Relaxed structures from a DFT study of gaseous PtO(OH)2; name: dihydroxooxoplatinum

They can include metastable forms and fragments. An ion may have rearranged or come apart. Learned potentials proposed many of the starting structures.

The neutral form of PtO(OH)2 (2 H, 3 O and 1 Pt atoms, singlet), relaxed in ωB97X-D3(BJ):
6
pbc="F F F"
Pt -0.036 -0.308 0.063
O -0.232 -1.974 0.417
O 1.36 0.157 -1.077
H 2.166 0.293 -0.559
O -1.237 0.871 0.858
H -2.02 0.962 0.298

The cation of PtO(OH)2 (2 H, 3 O and 1 Pt atoms, charge +1, doublet), relaxed in ωB97X-D3(BJ):
6
pbc="F F F"
Pt -0.368 -0.311 -0.032
O -0.905 -1.68 -0.872
O -0.763 1.35 -0.633
H -0.134 1.701 -1.294
O 0.604 -0.482 1.487
H 1.566 -0.577 1.344

The anion of PtO(OH)2 (2 H, 3 O and 1 Pt atoms, charge -1, doublet), relaxed in ωB97X-D3(BJ):
6
pbc="F F F"
Pt -0.047 -0.752 0.389
O 0.092 -2.393 1.032
O 0.678 0.664 -0.831
H 1.456 0.28 -1.24
O -1.266 0.764 0.624
H -0.912 1.436 0.026
